Relaxed surfaces of Pt2Se3 (R-3m)

Miller indices refer to the conventional cell with roughly a = 3.8 Å, c = 51.3 Å. A slab's termination, or an adsorbate's site, needn't be the most stable one. Unless it was free, the lattice is the bulk crystal's, which may come from another functional.

A (0001) slab with C added as an adsorbate (1 C, 12 Pt and 18 Se atoms), relaxed in RPBE with the first 21 atoms held:
31
Lattice="0 6.4786 0 -5.6106 3.2393 0 0 0 28.4101" pbc="T T F"
Se 0 0 3.387
Se -1.87 3.239 3.387
Se -3.74 6.479 3.387
Pt -3.74 2.16 4.717
Pt 0 2.16 4.717
Pt -1.87 5.399 4.717
Se -1.87 1.08 6.046
Se -3.74 4.319 6.046
Se 0 4.319 6.046
Se 0 0 10.946
Se -1.87 3.239 10.946
Se -3.74 6.479 10.946
Pt -3.74 2.16 12.112
Pt 0 2.16 12.112
Pt -1.87 5.399 12.112
Pt -1.87 1.08 13.798
Pt -3.74 4.319 13.798
Pt 0 4.319 13.798
Se 0 0 14.964
Se -1.87 3.239 14.964
Se -3.74 6.479 14.964
Se -3.618 2.089 19.767
Se -1.845 5.345 19.818
Se -5.551 5.404 19.818
Pt -3.713 4.286 21.131
Pt -5.568 7.551 21.131
Pt -1.786 1.031 21.159
Se -5.55 3.204 22.471
Se -2.05 3.222 22.709
Se -3.815 6.643 22.709
C -2.439 1.408 23.24

A (0001) slab with C added as an adsorbate (1 C, 12 Pt and 18 Se atoms), relaxed in RPBE with the first 21 atoms held:
31
Lattice="0 6.4786 0 -5.6106 3.2393 0 0 0 28.4101" pbc="T T F"
Se 0 0 3.387
Se -1.87 3.239 3.387
Se -3.74 6.479 3.387
Pt -3.74 2.16 4.717
Pt 0 2.16 4.717
Pt -1.87 5.399 4.717
Se -1.87 1.08 6.046
Se -3.74 4.319 6.046
Se 0 4.319 6.046
Se 0 0 10.946
Se -1.87 3.239 10.946
Se -3.74 6.479 10.946
Pt -3.74 2.16 12.112
Pt 0 2.16 12.112
Pt -1.87 5.399 12.112
Pt -1.87 1.08 13.798
Pt -3.74 4.319 13.798
Pt 0 4.319 13.798
Se 0 0 14.964
Se -1.87 3.239 14.964
Se -3.74 6.479 14.964
Se -1.87 5.255 19.717
Se -0.109 2.051 19.903
Se -3.631 8.529 19.903
Pt -3.745 4.273 21.153
Pt -5.607 7.512 21.153
Pt -1.87 7.378 21.298
Se -3.841 6.363 22.531
Se -5.51 9.602 22.531
C -1.87 1.966 22.932
Se -1.87 3.783 22.885

A (0001) slab with C added as an adsorbate (1 C, 12 Pt and 18 Se atoms), relaxed in RPBE with the first 21 atoms held:
31
Lattice="0 6.4786 0 -5.6106 3.2393 0 0 0 28.4101" pbc="T T F"
Se 0 0 3.387
Se -1.87 3.239 3.387
Se -3.74 6.479 3.387
Pt -3.74 2.16 4.717
Pt 0 2.16 4.717
Pt -1.87 5.399 4.717
Se -1.87 1.08 6.046
Se -3.74 4.319 6.046
Se 0 4.319 6.046
Se 0 0 10.946
Se -1.87 3.239 10.946
Se -3.74 6.479 10.946
Pt -3.74 2.16 12.112
Pt 0 2.16 12.112
Pt -1.87 5.399 12.112
Pt -1.87 1.08 13.798
Pt -3.74 4.319 13.798
Pt 0 4.319 13.798
Se 0 0 14.964
Se -1.87 3.239 14.964
Se -3.74 6.479 14.964
Se -0.089 2.211 19.796
Se -1.781 5.45 19.796
Se -3.74 8.535 19.796
Pt -3.74 4.319 21.037
Pt -1.87 1.08 21.18
Pt 0 4.319 21.18
Se -5.542 3.279 22.649
Se -1.939 3.279 22.649
Se -3.74 6.399 22.649
C -3.74 4.319 23.182

A (0001) slab with C added as an adsorbate (1 C, 12 Pt and 18 Se atoms), relaxed in RPBE with the first 15 atoms held:
31
Lattice="0 6.4786 0 -5.6106 3.2393 0 0 0 28.4101" pbc="T T F"
Se 0 0 3.225
Se -1.87 3.239 3.225
Se -3.74 6.479 3.225
Pt -3.74 2.16 4.555
Pt 0 2.16 4.555
Pt -1.87 5.399 4.555
Se -1.87 1.08 5.885
Se -3.74 4.319 5.885
Se 0 4.319 5.885
Se 0 0 10.946
Se -1.87 3.239 10.946
Se -3.74 6.479 10.946
Pt -3.74 2.16 12.112
Pt 0 2.16 12.112
Pt -1.87 5.399 12.112
Pt -1.87 1.08 13.797
Pt -3.74 4.318 13.797
Pt 0 4.319 13.797
Se 0 0 14.963
Se -1.87 3.239 14.964
Se -3.74 6.478 14.962
Se -3.997 8.194 19.303
Se -1.81 5.494 19.674
Se -5.358 5.923 19.87
Pt -1.981 1.344 20.697
Pt -3.658 4.677 21.148
Pt -5.606 8.041 21.262
C -2.631 2.722 21.986
Se -0.117 0.635 22.233
Se -1.838 4.213 22.858
Se -3.776 8.101 23.084

A (0001) slab with C added as an adsorbate (1 C, 12 Pt and 18 Se atoms), relaxed in RPBE with the first 15 atoms held:
31
Lattice="0 6.4786 0 -5.6106 3.2393 0 0 0 28.4101" pbc="T T F"
Se 0 0 3.225
Se -1.87 3.239 3.225
Se -3.74 6.479 3.225
Pt -3.74 2.16 4.555
Pt 0 2.16 4.555
Pt -1.87 5.399 4.555
Se -1.87 1.08 5.885
Se -3.74 4.319 5.885
Se 0 4.319 5.885
Se 0 0 10.946
Se -1.87 3.239 10.946
Se -3.74 6.479 10.946
Pt -3.74 2.16 12.112
Pt 0 2.16 12.112
Pt -1.87 5.399 12.112
Pt -1.87 1.08 13.796
Pt -3.74 4.319 13.796
Pt 0 4.319 13.796
Se 0 0 14.962
Se -1.87 3.239 14.963
Se -3.74 6.478 14.962
Se -0.078 1.952 19.923
Se -1.87 5.409 19.865
Se -3.662 8.431 19.923
Pt -3.639 4.161 21.18
Pt -0.101 4.161 21.18
Pt -1.87 7.369 21.379
C -1.87 3.468 22.056
Se -3.855 6.275 22.565
Se -5.496 9.515 22.565
Se -1.87 2.418 23.556

A (0001) slab with CH3 added as an adsorbate (1 C, 3 H, 12 Pt and 18 Se atoms), relaxed in RPBE with the first 15 atoms held:
34
Lattice="0 6.4786 0 -5.6106 3.2393 0 0 0 28.4101" pbc="T T F"
Se 0 0 3.225
Se -1.87 3.239 3.225
Se -3.74 6.479 3.225
Pt -3.74 2.16 4.555
Pt 0 2.16 4.555
Pt -1.87 5.399 4.555
Se -1.87 1.08 5.885
Se -3.74 4.319 5.885
Se 0 4.319 5.885
Se 0 0 10.946
Se -1.87 3.239 10.946
Se -3.74 6.479 10.946
Pt -3.74 2.16 12.112
Pt 0 2.16 12.112
Pt -1.87 5.399 12.112
Pt -1.87 1.08 13.797
Pt -3.74 4.319 13.797
Pt 0 4.319 13.797
Se 0 0 14.965
Se -1.87 3.239 14.965
Se -3.74 6.479 14.965
Se -3.495 2.018 19.898
Se -5.324 5.185 19.899
Se -1.542 5.257 19.899
Pt -1.624 0.938 21.256
Pt -3.412 4.176 21.255
Pt -5.323 7.345 21.255
Se -5.322 3.073 22.538
Se -1.582 3.074 22.595
Se -3.453 6.312 22.595
C -5.312 3.067 24.571
H -0.605 0.349 24.902
H -4.406 3.588 24.893
H -5.311 8.5 24.893

A (0001) slab with CO added as an adsorbate (1 C, 1 O, 12 Pt and 18 Se atoms), relaxed in RPBE with the first 15 atoms held:
32
Lattice="0 6.4786 0 -5.6106 3.2393 0 0 0 28.4101" pbc="T T F"
Se 0 0 3.225
Se -1.87 3.239 3.225
Se -3.74 6.479 3.225
Pt -3.74 2.16 4.555
Pt 0 2.16 4.555
Pt -1.87 5.399 4.555
Se -1.87 1.08 5.885
Se -3.74 4.319 5.885
Se 0 4.319 5.885
Se 0 0 10.946
Se -1.87 3.239 10.946
Se -3.74 6.479 10.946
Pt -3.74 2.16 12.112
Pt 0 2.16 12.112
Pt -1.87 5.399 12.112
Pt -1.87 1.08 13.796
Pt -3.74 4.319 13.796
Pt 0 4.319 13.796
Se 0 -0.001 14.962
Se -1.87 3.24 14.967
Se -3.74 6.479 14.963
Se -5.327 4.889 19.653
Pt -0.246 3.98 19.821
Se -2.006 5.603 19.762
Se -3.276 2.286 20.161
Pt -1.531 0.967 21.325
C -4.733 7.909 21.262
Pt -3.543 4.404 21.401
Se -3.66 6.667 22.54
Se -5.374 9.373 22.541
O -0.941 2.539 22.638
Se -2.118 3.672 23.344

A (0001) slab with Se beyond the crystal's formula (6 Pt and 10 Se atoms), relaxed in r2SCAN+rVV10:
16
Lattice="3.7404 0 0 -1.8702 3.2393 0 0 0 38.7079" pbc="T T F"
Se 0 0 7.07
Pt 0 2.16 8.376
Se 1.87 1.08 9.659
Se 0 0 12.3
Pt 0 2.16 13.585
Se 1.87 1.08 14.885
Se 0 0 17.424
Pt 0 2.16 18.557
Pt 1.87 1.08 20.151
Se 0 0 21.284
Se 0 2.16 23.823
Pt 1.87 1.08 25.123
Se 0 0 26.408
Se 0 2.16 29.049
Pt 1.87 1.08 30.332
Se 0 0 31.637

A (0001) slab with O2H added as an adsorbate (1 H, 2 O, 12 Pt and 18 Se atoms), relaxed in RPBE with the first 15 atoms held:
33
Lattice="0 6.4786 0 -5.6106 3.2393 0 0 0 28.4101" pbc="T T F"
Se 0 0 3.225
Se -1.87 3.239 3.225
Se -3.74 6.479 3.225
Pt -3.74 2.16 4.555
Pt 0 2.16 4.555
Pt -1.87 5.399 4.555
Se -1.87 1.08 5.885
Se -3.74 4.319 5.885
Se 0 4.319 5.885
Se 0 0 10.946
Se -1.87 3.239 10.946
Se -3.74 6.479 10.946
Pt -3.74 2.16 12.112
Pt 0 2.16 12.112
Pt -1.87 5.399 12.112
Pt -1.87 1.08 13.798
Pt -3.741 4.319 13.798
Pt 0 4.319 13.798
Se 0 0 14.965
Se -1.87 3.239 14.964
Se -3.741 6.479 14.965
Se -0.187 2.212 19.821
Se -2.053 5.482 19.839
Se -3.963 8.746 19.788
Pt -0.174 4.385 21.149
Pt -2.071 7.652 21.144
Pt -3.917 4.393 21.168
Se -2.037 3.314 22.481
Se -0.16 6.534 22.485
Se -3.916 6.555 22.483
O -4.681 3.196 24.43
H -5.078 8.095 25.383
O -5.376 9.028 25.465

A (0001) slab with S added as an adsorbate (12 Pt, 1 S and 18 Se atoms), relaxed in RPBE with the first 15 atoms held:
31
Lattice="0 6.4786 0 -5.6106 3.2393 0 0 0 28.4101" pbc="T T F"
Se 0 0 3.225
Se -1.87 3.239 3.225
Se -3.74 6.479 3.225
Pt -3.74 2.16 4.555
Pt 0 2.16 4.555
Pt -1.87 5.399 4.555
Se -1.87 1.08 5.885
Se -3.74 4.319 5.885
Se 0 4.319 5.885
Se 0 0 10.946
Se -1.87 3.239 10.946
Se -3.74 6.479 10.946
Pt -3.74 2.16 12.112
Pt 0 2.16 12.112
Pt -1.87 5.399 12.112
Pt -1.87 1.08 13.797
Pt -3.74 4.319 13.797
Pt 0 4.319 13.797
Se 0 0 14.964
Se -1.87 3.239 14.964
Se -3.74 6.479 14.964
Se 0 2.133 20.04
Se -3.764 2.173 20.04
Se -1.847 5.412 20.04
Pt -1.891 1.092 21.388
Pt -3.719 4.331 21.388
Pt 0 4.295 21.388
Se 0 0 22.66
Se -1.87 3.239 22.723
Se -3.74 6.479 22.723
S 0 0 24.759

A (1 0 -1 10) slab (32 Pt and 48 Se atoms), relaxed in r2SCAN+rVV10:
80
Lattice="7.4808 0 0 0 19.8962 0 0 0 23.008" pbc="T T F"
Se 0.009 1.043 6.035
Se 3.749 7.367 7.096
Se 1.885 13.315 7.072
Se 5.613 13.315 7.072
Se 0.009 7.341 7.23
Se 3.749 19.397 7.302
Pt 3.749 14.816 7.537
Pt 1.869 0.949 7.602
Pt 5.63 0.949 7.602
Pt 3.749 2.846 7.588
Pt 0.009 2.92 7.57
Pt 1.879 8.878 7.569
Pt 5.62 8.878 7.569
Se 3.749 10.539 7.614
Pt 0.009 14.797 7.56
Se 1.872 16.484 7.598
Se 5.626 16.484 7.598
Se 1.942 4.433 7.655
Se 5.557 4.433 7.655
Se 0.009 10.547 7.686
Se 1.892 1.227 9.989
Se 5.606 1.227 9.989
Se 1.895 9.036 10.026
Se 5.603 9.036 10.026
Se 0.009 15.047 10.013
Se 3.749 15.035 10.035
Pt 1.867 4.708 10.132
Pt 5.631 4.708 10.132
Pt 1.879 16.699 10.133
Pt 5.62 16.699 10.133
Pt 0.009 2.791 10.234
Pt 3.749 2.836 10.217
Pt 0.009 10.684 10.207
Pt 3.749 10.708 10.158
Se 0.009 18.381 10.228
Se 0.009 6.278 10.32
Se 1.875 12.351 10.323
Se 5.623 12.351 10.323
Se 3.749 18.381 10.268
Se 3.749 6.236 10.367
Se 0.009 3.055 12.63
Se 3.749 3.098 12.586
Se 1.875 16.879 12.632
Se 5.623 16.879 12.632
Pt 0.009 6.543 12.717
Pt 3.749 6.497 12.735
Se 0.009 10.849 12.728
Se 3.749 10.849 12.687
Pt 0.009 18.546 12.749
Pt 1.867 4.626 12.82
Pt 5.632 4.626 12.82
Pt 1.879 12.531 12.822
Pt 5.619 12.531 12.822
Pt 3.749 18.522 12.796
Se 1.895 0.297 12.93
Se 5.603 0.297 12.93
Se 0.009 14.183 12.942
Se 3.749 14.195 12.92
Se 1.892 8.107 12.962
Se 5.606 8.107 12.962
Se 1.942 4.899 15.297
Se 5.557 4.899 15.297
Se 0.009 18.682 15.27
Se 3.749 18.689 15.339
Pt 1.879 0.455 15.387
Pt 5.62 0.455 15.387
Pt 0.009 6.412 15.381
Pt 3.749 6.486 15.365
Pt 1.868 8.383 15.351
Pt 5.63 8.383 15.351
Se 1.872 12.747 15.357
Se 5.626 12.747 15.357
Pt 0.009 14.434 15.395
Pt 3.749 14.415 15.418
Se 3.749 9.831 15.649
Se 0.009 1.991 15.733
Se 3.749 1.967 15.856
Se 1.885 15.915 15.886
Se 5.613 15.915 15.886
Se 0.009 8.285 16.919

A (01-12) slab (16 Pt and 24 Se atoms), relaxed in r2SCAN+rVV10:
40
Lattice="3.7404 0 0 0 16.8503 0 0 0 26.9961" pbc="T T F"
Se 0 12.404 7.183
Se 0 0.74 7.734
Se 0 7.115 7.679
Pt 1.87 8.81 7.788
Se 0 10.222 8.406
Pt 1.87 13.49 8.396
Pt 1.87 1.736 8.961
Se 0 14.73 9.464
Pt 1.87 7.079 9.768
Se 0 2.988 10.06
Se 1.87 12.071 10.584
Se 1.87 0.326 10.996
Pt 0 8.416 10.96
Se 1.87 5.635 11.621
Pt 0 13.354 11.619
Pt 0 1.539 12.138
Se 1.87 9.506 12.087
Se 1.87 14.624 12.717
Pt 0 6.634 12.893
Se 1.87 2.782 13.255
Se 0 11.993 13.741
Pt 1.87 8.141 14.104
Se 0 0.151 14.279
Se 0 5.268 14.91
Pt 1.87 13.235 14.858
Pt 1.87 1.42 15.377
Se 0 9.139 15.375
Pt 1.87 6.359 16.036
Se 0 14.448 16
Se 0 2.704 16.412
Se 1.87 11.787 16.936
Pt 0 7.696 17.228
Se 1.87 0.044 17.532
Pt 0 13.038 18.035
Pt 0 1.285 18.601
Se 1.87 4.552 18.59
Pt 0 5.965 19.208
Se 1.87 7.659 19.318
Se 1.87 14.034 19.262
Se 1.87 2.37 19.813

A (10-17) slab (16 Pt and 24 Se atoms), relaxed in r2SCAN+rVV10:
40
Lattice="3.7404 0 0 -1.8702 18.3411 0 0 0 26.1175" pbc="T T F"
Se 0 5.321 7.248
Se 0 16.398 7.243
Pt 1.87 17.879 7.809
Se 1.87 1.173 8.167
Pt 1.87 5.299 8.788
Pt 0 7.201 8.964
Se 0 11.719 9.091
Se 1.87 8.752 9.246
Pt 1.87 13.192 9.661
Se 0 14.825 9.999
Se 1.87 17.635 10.268
Pt 1.87 0.903 10.68
Se 0 2.55 11.021
Se 1.87 5.239 11.198
Pt 0 6.813 11.591
Pt 1.87 8.702 11.726
Se 0 10.211 12.127
Se 1.87 13.003 12.136
Pt 0 14.614 12.552
Se 1.87 16.248 12.916
Se 1.87 0.758 13.202
Pt 0 2.392 13.566
Se 1.87 4.003 13.981
Se 0 6.795 13.99
Pt 1.87 8.305 14.391
Pt 0 10.193 14.527
Se 1.87 11.767 14.92
Se 0 14.456 15.096
Pt 1.87 16.103 15.437
Se 0 17.713 15.849
Se 0 2.181 16.118
Pt 1.87 3.814 16.456
Se 1.87 8.255 16.872
Se 0 5.287 17.027
Pt 0 9.805 17.153
Pt 1.87 11.708 17.33
Se 1.87 15.833 17.951
Pt 0 17.469 18.309
Se 0 0.608 18.874
Se 0 11.685 18.869

A (10-11) slab (16 Pt and 24 Se atoms), relaxed in r2SCAN+rVV10:
40
Lattice="3.7404 0 0 -1.8702 16.7462 0 0 0 26.9013" pbc="T T F"
Se 1.87 7.944 6.757
Se 1.87 1.04 7.51
Se 0 12.6 7.863
Pt 0 7.398 8.212
Pt 0 2.242 8.54
Pt 1.87 13.881 8.8
Pt 1.87 9.019 9.131
Se 1.87 3.662 9.408
Se 0 15.347 9.598
Se 0 10.315 10.001
Se 0 6.434 10.397
Se 0 1.226 10.799
Se 1.87 12.933 11.076
Pt 1.87 7.7 11.434
Pt 1.87 2.619 11.713
Pt 0 14.322 11.963
Pt 0 9.383 12.301
Se 0 4.049 12.599
Se 1.87 15.742 12.853
Se 1.87 10.642 13.259
Se 1.87 6.731 13.643
Se 1.87 1.631 14.049
Se 0 13.324 14.302
Pt 0 7.99 14.601
Pt 0 3.051 14.939
Pt 1.87 14.754 15.188
Pt 1.87 9.673 15.468
Se 1.87 4.44 15.826
Se 0 16.147 16.103
Se 0 10.939 16.504
Se 0 7.057 16.9
Se 0 2.026 17.303
Se 1.87 13.711 17.494
Pt 1.87 8.354 17.77
Pt 1.87 3.491 18.102
Pt 0 15.131 18.362
Pt 0 9.974 18.689
Se 0 4.773 19.039
Se 1.87 16.333 19.392
Se 1.87 9.429 20.144

A (1 0 -1 19) slab (20 Pt and 30 Se atoms), relaxed in r2SCAN+rVV10:
50
Lattice="3.7404 0 0 -1.8702 26.4605 0 0 0 23.3506" pbc="T T F"
Se 1.87 12.872 6.79
Se 0 16.869 7.146
Se 0 25.295 7.217
Se 1.87 7.088 7.438
Pt 1.87 15.348 7.527
Pt 1.87 23.669 7.632
Se 0 22.096 7.726
Se 1.87 3.894 7.847
Pt 0 5.461 7.858
Pt 0 13.566 8.169
Se 1.87 19.511 9.15
Se 0 1.359 9.189
Se 0 9.659 9.437
Pt 0 17.96 9.368
Pt 0 26.177 9.588
Pt 1.87 8.011 9.812
Se 1.87 24.542 9.933
Pt 1.87 16.185 10.048
Se 0 6.394 10.168
Se 0 14.598 10.352
Se 0 22.058 11.108
Se 1.87 3.863 11.186
Se 1.87 12.132 11.424
Pt 1.87 20.511 11.386
Pt 0 2.24 11.539
Pt 0 10.496 11.812
Se 1.87 0.605 11.927
Pt 0 18.686 11.964
Se 1.87 8.873 12.164
Se 1.87 17.139 12.243
Se 1.87 24.599 12.999
Se 0 6.343 13.183
Pt 0 23.012 13.302
Se 0 14.655 13.418
Pt 1.87 4.726 13.539
Pt 1.87 13.02 13.763
Se 0 3.077 13.913
Pt 1.87 21.237 13.982
Se 0 11.377 14.161
Se 0 19.686 14.201
Pt 1.87 25.631 15.182
Pt 0 7.275 15.493
Se 1.87 8.842 15.504
Se 1.87 17.102 15.625
Pt 0 15.528 15.719
Pt 0 23.849 15.824
Se 1.87 5.649 15.913
Se 1.87 13.902 16.134
Se 1.87 22.328 16.205
Se 0 26.325 16.56

A (10-14) slab (16 Pt and 24 Se atoms), relaxed in r2SCAN+rVV10 with the first 14 atoms held:
40
Lattice="3.7404 0 0 0 17.2604 0 0 0 26.9099" pbc="T T F"
Pt 1.87 8.128 11.564
Se 1.87 16.267 11.691
Se 0 1.804 12.083
Pt 0 9.943 12.21
Pt 1.87 3.318 12.807
Se 1.87 11.31 12.972
Se 0 14.036 13.382
Se 0 4.845 13.527
Se 1.87 7.572 13.938
Pt 1.87 15.564 14.103
Pt 0 8.939 14.7
Se 0 17.078 14.827
Se 1.87 2.614 15.219
Pt 1.87 10.753 15.346
Se 1.87 7.657 6.92
Se 0 12.362 7.274
Pt 1.87 13.79 7.984
Pt 0 7.33 8.443
Se 0 15.375 8.528
Se 1.87 1.11 8.805
Pt 1.87 9.073 9.1
Pt 0 2.393 9.713
Se 0 10.482 9.781
Se 1.87 3.956 10.333
Se 1.87 13.213 10.354
Se 0 6.715 10.758
Pt 0 14.738 10.993
Pt 0 4.143 15.917
Se 0 12.166 16.152
Se 1.87 5.669 16.556
Se 1.87 14.925 16.577
Se 0 8.4 17.129
Pt 0 16.489 17.197
Pt 1.87 9.808 17.81
Se 1.87 0.511 18.105
Se 0 3.507 18.382
Pt 0 11.551 18.467
Pt 1.87 5.091 18.926
Se 0 6.519 19.635
Se 1.87 11.224 19.99

A (0 1 -1 32) slab (32 Pt and 48 Se atoms), relaxed in r2SCAN+rVV10:
80
Lattice="3.7404 0 0 0 38.3816 0 0 0 29.7356" pbc="T T F"
Se 0 8.19 7.442
Se 1.87 4.996 8.548
Pt 1.87 7.433 8.812
Se 0 16.043 8.979
Pt 0 18.418 9.265
Se 1.87 19.983 9.388
Se 1.87 29.418 9.663
Se 0 2.01 9.828
Pt 0 4.518 10.148
Se 1.87 13.076 10.305
Se 0 7.017 10.426
Pt 1.87 15.457 10.503
Se 0 26.316 11.022
Pt 1.87 18.059 11.096
Pt 0 28.774 11.094
Se 1.87 37.472 11.167
Pt 1.87 1.592 11.466
Se 0 10.109 11.691
Se 1.87 4.079 11.765
Pt 0 12.556 11.795
Pt 0 15.182 12.383
Se 1.87 23.458 12.501
Se 0 17.634 12.592
Se 0 34.551 12.574
Pt 1.87 25.975 12.66
Se 1.87 28.494 12.728
Pt 0 37.059 12.808
Se 0 1.167 13.082
Se 1.87 7.18 13.159
Pt 1.87 9.616 13.18
Pt 1.87 12.243 13.711
Se 1.87 14.681 13.854
Se 0 20.622 13.887
Se 1.87 31.657 13.946
Pt 0 23.122 14.155
Pt 1.87 34.162 14.216
Se 0 25.635 14.298
Se 1.87 36.666 14.427
Se 0 4.237 14.531
Pt 0 6.671 14.64
Pt 0 9.325 15.096
Se 0 11.759 15.205
Se 1.87 17.711 15.309
Se 0 28.742 15.438
Pt 1.87 20.216 15.52
Pt 0 31.256 15.581
Se 1.87 22.72 15.789
Se 0 33.756 15.848
Se 1.87 1.315 15.881
Pt 1.87 3.753 16.025
Pt 1.87 6.38 16.556
Se 1.87 8.816 16.577
Se 0 14.829 16.654
Pt 0 17.319 16.928
Se 1.87 25.884 17.008
Pt 1.87 28.402 17.075
Se 0 36.744 17.144
Se 0 19.827 17.162
Se 1.87 30.92 17.235
Pt 0 0.814 17.353
Pt 0 3.441 17.94
Se 0 5.887 18.044
Se 1.87 11.917 17.97
Pt 1.87 14.404 18.269
Se 1.87 16.906 18.568
Pt 0 25.604 18.642
Pt 1.87 36.319 18.64
Se 0 28.061 18.713
Pt 1.87 0.539 19.232
Se 0 8.979 19.309
Se 1.87 2.92 19.43
Pt 0 11.478 19.588
Se 0 13.986 19.907
Se 1.87 24.959 20.073
Se 1.87 34.395 20.348
Pt 0 35.959 20.47
Se 0 38.335 20.757
Pt 1.87 8.563 20.924
Se 1.87 11 21.187
Se 0 7.806 22.294

A (1 0 -1 37) slab (36 Pt and 54 Se atoms), relaxed in r2SCAN+rVV10:
90
Lattice="3.7404 0 0 -1.8702 43.3057 0 0 0 26.5317" pbc="T T F"
Se 0 10.145 7.392
Se 0 24.268 7.377
Se 0 38.505 7.637
Se 1.87 6.113 8.209
Pt 1.87 8.783 8.171
Pt 1.87 22.886 8.313
Pt 1.87 37.036 8.447
Se 1.87 27.285 8.462
Se 1.87 13.223 8.583
Se 0 35.522 8.903
Se 1.87 41.468 8.936
Se 0 21.468 9.001
Pt 0 7.234 9.248
Pt 0 11.809 9.236
Pt 0 25.852 9.358
Se 0 30.343 9.589
Se 0 16.269 9.725
Pt 0 39.965 9.711
Se 1.87 1.119 10.226
Se 1.87 24.446 10.244
Pt 1.87 10.279 10.354
Pt 1.87 14.858 10.388
Pt 1.87 28.869 10.427
Se 1.87 38.477 10.441
Se 1.87 33.348 10.785
Se 1.87 19.299 10.889
Se 0 8.809 11.049
Pt 1.87 42.916 10.999
Se 0 27.434 11.283
Pt 0 13.267 11.483
Se 0 4.091 11.588
Pt 0 17.88 11.558
Pt 0 31.864 11.597
Se 0 41.426 11.745
Se 0 22.319 12.04
Se 0 36.313 12.111
Se 1.87 11.834 12.166
Pt 1.87 2.569 12.317
Se 1.87 30.388 12.405
Pt 1.87 16.297 12.663
Pt 1.87 20.916 12.713
Pt 1.87 34.809 12.83
Se 1.87 6.937 12.918
Se 0 1.075 13.054
Se 1.87 25.381 13.17
Se 0 14.884 13.362
Se 1.87 39.19 13.478
Se 0 33.328 13.613
Pt 0 5.456 13.701
Pt 0 19.349 13.818
Pt 0 23.968 13.868
Se 0 9.877 14.127
Pt 0 37.696 14.214
Se 1.87 3.952 14.421
Se 0 28.431 14.366
Se 1.87 17.946 14.491
Se 0 42.145 14.786
Pt 1.87 8.401 14.934
Se 1.87 36.174 14.944
Pt 1.87 22.386 14.973
Pt 1.87 26.998 15.049
Se 1.87 12.831 15.249
Se 1.87 31.456 15.483
Pt 1.87 40.655 15.533
Se 0 20.966 15.642
Se 0 6.918 15.747
Se 0 1.788 16.09
Pt 0 11.396 16.104
Pt 0 25.407 16.144
Pt 0 29.986 16.178
Se 0 15.819 16.288
Se 0 39.146 16.306
Pt 1.87 0.3 16.82
Se 1.87 23.996 16.807
Se 1.87 9.922 16.942
Pt 1.87 14.413 17.173
Pt 1.87 28.456 17.295
Pt 1.87 33.031 17.284
Se 1.87 18.797 17.53
Se 1.87 4.743 17.629
Se 1.87 42.103 17.596
Se 0 27.043 17.948
Pt 0 3.229 18.085
Se 0 12.98 18.07
Pt 0 17.379 18.219
Se 0 34.152 18.323
Pt 0 31.482 18.361
Se 1.87 1.76 18.894
Se 1.87 30.121 19.139
Se 1.87 15.997 19.155

A (01-18) slab (16 Pt and 24 Se atoms), relaxed in r2SCAN+rVV10:
40
Lattice="3.7404 0 0 0 18.8119 0 0 0 27.5031" pbc="T T F"
Se 1.87 14.425 7.581
Se 0 3.791 7.947
Se 0 8.318 8.237
Pt 1.87 2.497 8.808
Pt 0 14.897 9.08
Pt 1.87 8.866 9.713
Se 1.87 0.409 9.969
Se 0 12.811 10.381
Pt 0 3.302 10.494
Se 1.87 15.654 10.562
Se 1.87 6.846 11.13
Se 0 9.668 11.166
Pt 0 0.853 11.544
Pt 1.87 13.507 11.906
Se 1.87 3.839 11.96
Pt 0 7.594 12.641
Se 0 17.599 12.755
Pt 1.87 1.72 13.245
Se 1.87 11.439 13.356
Se 0 14.235 13.41
Se 0 5.539 14.093
Se 1.87 8.335 14.147
Pt 1.87 18.054 14.258
Se 0 2.176 14.748
Pt 0 12.181 14.862
Se 1.87 15.935 15.543
Pt 1.87 6.267 15.597
Pt 0 0.11 15.959
Se 0 10.106 16.337
Se 1.87 12.929 16.373
Se 1.87 4.121 16.941
Pt 0 16.473 17.01
Se 0 6.963 17.122
Se 1.87 0.553 17.534
Pt 1.87 10.909 17.79
Pt 0 4.877 18.424
Pt 1.87 17.277 18.695
Se 0 11.457 19.267
Se 0 15.983 19.556
Se 1.87 5.35 19.923

A (1 0 -1 22) slab (24 Pt and 36 Se atoms), relaxed in r2SCAN+rVV10 with the first 24 atoms held:
60
Lattice="3.7404 0 0 0 29.0442 0 0 0 25.8129" pbc="T T F"
Se 0 20.832 10.838
Pt 1.87 27.455 10.807
Pt 1.87 19.297 11.143
Se 0 25.825 11.248
Se 1.87 10.969 11.721
Pt 0 17.497 11.826
Se 1.87 15.962 12.131
Se 1.87 2.683 12.241
Pt 0 9.339 12.162
Se 1.87 7.717 12.592
Pt 0 1.06 12.671
Se 1.87 23.482 12.701
Pt 0 21.947 13.007
Se 1.87 28.474 13.111
Se 0 13.619 13.585
Pt 1.87 20.146 13.69
Pt 1.87 11.988 14.026
Se 0 18.611 13.995
Se 0 5.332 14.105
Pt 1.87 3.71 14.534
Se 0 10.366 14.456
Se 0 26.131 14.565
Pt 1.87 24.596 14.871
Se 0 2.079 14.975
Se 1.87 11.414 6.845
Se 0 15.415 7.104
Pt 1.87 13.912 7.547
Se 1.87 5.576 8.06
Pt 0 12.154 8.212
Se 1.87 26.425 8.495
Pt 0 3.997 8.637
Se 1.87 2.438 8.852
Se 1.87 18.146 8.977
Pt 0 24.825 9.024
Pt 0 16.611 9.271
Se 1.87 23.265 9.25
Se 0 8.302 9.833
Pt 1.87 14.86 10.01
Pt 1.87 6.675 10.338
Se 0 13.254 10.335
Se 0 0.038 10.363
Se 0 5.095 10.835
Se 1.87 16.226 15.379
Pt 0 22.817 15.579
Se 1.87 21.277 15.849
Se 1.87 7.977 15.854
Pt 0 14.63 15.853
Pt 0 6.397 16.348
Se 1.87 13.012 16.328
Pt 0 27.218 16.712
Se 1.87 4.776 16.853
Se 0 18.794 17.362
Pt 1.87 25.448 17.376
Pt 1.87 17.242 17.607
Se 0 23.934 17.796
Se 0 10.639 17.852
Pt 1.87 9.079 18.052
Se 1.87 27.923 18.091
Se 0 15.657 18.17
Se 0 7.5 18.624
